Relaxed surfaces of BaThN2 (R-3m)

Miller indices refer to the conventional cell with roughly a = 3.8 Å, c = 18.8 Å. A slab's termination, or an adsorbate's site, needn't be the most stable one. Unless it was free, the lattice is the bulk crystal's, which may come from another functional.

A (10-14) slab (6 Ba, 12 N and 6 Th atoms), relaxed in r2SCAN:
24
Lattice="3.7749 0 0 0 7.7874 0 0 0 29.7425" pbc="T T F"
Ba 1.887 2.188 7.941
N 0 4.636 8.236
Th 1.887 6.15 8.235
N 0 0.123 8.394
N 1.887 6.368 10.519
Th 0 0.284 10.78
Ba 0 4.107 10.8
N 1.887 1.875 10.931
N 0 0.416 13.361
Th 1.887 2.063 13.539
Ba 1.887 5.945 13.489
N 0 3.722 13.782
N 1.887 2.235 15.961
Th 0 3.894 16.203
Ba 0 0.012 16.253
N 1.887 5.541 16.382
N 0 4.082 18.811
Ba 1.887 1.851 18.942
Th 1.887 5.674 18.962
N 0 7.377 19.224
N 1.887 5.835 21.348
N 1.887 1.322 21.506
Th 0 7.595 21.508
Ba 0 3.77 21.801

A (10-17) slab (14 Ba, 28 N and 14 Th atoms), relaxed in r2SCAN:
56
Lattice="7.5499 0 0 -1.8875 9.9916 0 0 0 30.5801" pbc="T T F"
Ba 5.607 9.34 7.85
N -0.23 7.733 8.824
N 3.977 7.714 8.861
Th 1.892 6.311 9.054
Th 5.667 6.08 9.257
N 0.156 4.656 9.591
N 3.621 4.678 9.566
Ba 1.909 2.603 9.697
Ba 5.594 2.381 9.997
N -0.057 0.328 10.487
N 3.835 0.448 10.938
Th 0.025 8.848 10.963
Th 3.772 8.766 11.032
N 1.868 7.163 11.17
N 5.67 7.024 11.402
Ba 0.101 5.017 12.171
Ba 3.7 4.972 12.19
N 5.656 2.873 12.777
N 1.888 2.87 12.998
Th 3.759 1.241 13.176
Th 0.007 1.298 13.157
N -0.075 9.581 13.326
N 3.851 9.553 13.494
Ba 5.716 7.564 14.113
Ba 1.876 7.451 14.278
N 3.682 5.351 15.059
Th 5.655 3.78 15.24
N 0.074 5.372 15.164
Th 1.895 3.699 15.34
N -0.074 2.108 15.416
N 3.868 2.129 15.521
Ba 5.674 0.028 16.302
Ba -0.054 9.907 16.468
N 1.811 7.919 17.086
N 5.737 7.891 17.254
Th -0.007 6.181 17.423
Th 3.791 6.239 17.404
N 5.662 4.609 17.582
N 1.894 4.606 17.803
Ba -0.101 2.463 18.409
Ba 3.85 2.508 18.39
N 1.88 0.455 19.178
N 5.682 0.316 19.411
Th 1.891 8.705 19.548
N 3.715 7.032 19.642
Th 5.638 8.623 19.617
N 0.057 7.151 20.093
Ba 1.956 5.099 20.583
Ba 5.641 4.877 20.883
N -0.156 2.824 20.989
N 3.928 2.801 21.014
Th 1.883 1.399 21.323
Th 5.658 1.168 21.526
N 1.685 9.757 21.719
N -1.658 9.739 21.756
Ba 0.055 8.131 22.73

A (10-11) slab (10 Ba, 20 N and 10 Th atoms), relaxed in r2SCAN:
40
Lattice="6.8112 0 0 2.0922 7.2542 0 0 0 31.9178" pbc="T T F"
Ba 3.024 7.023 7.531
N 2.669 0.958 8.845
N 3.777 5.059 8.897
Th 4.373 2.674 9.614
Th 5.666 6.209 9.689
N 5.346 0.548 10.454
N 6.237 3.953 10.501
Ba 0.998 1.715 10.85
Ba 2.141 5.301 10.932
N 3.59 2.9 11.756
N 4.756 6.472 11.84
Th 4.497 0.676 12.768
Th 5.539 4.283 12.773
N 6.332 2.09 13.648
N 7.386 5.74 13.633
Ba 2.093 3.323 14.284
Ba 3.149 6.961 14.277
N 3.603 0.927 15.073
N 4.638 4.551 15.09
Th 5.498 2.343 15.959
Th 6.544 5.97 15.959
N 6.357 0.135 16.827
N 7.393 3.759 16.845
Ba 2.091 1.364 17.634
Ba 3.127 4.98 17.641
N 4.663 2.596 18.27
N 5.702 6.2 18.285
Th 5.457 0.403 19.145
Th 6.499 4.01 19.15
N 8.332 5.469 20.077
N 0.595 1.786 20.162
Ba 4.135 6.639 20.986
Ba 3.187 2.971 21.068
N 4.759 0.734 21.417
N 5.649 4.139 21.463
Th 7.422 5.731 22.229
Th 6.623 2.012 22.304
N 2.499 6.882 23.021
N 1.515 3.728 23.073
Ba 3.252 4.918 24.387
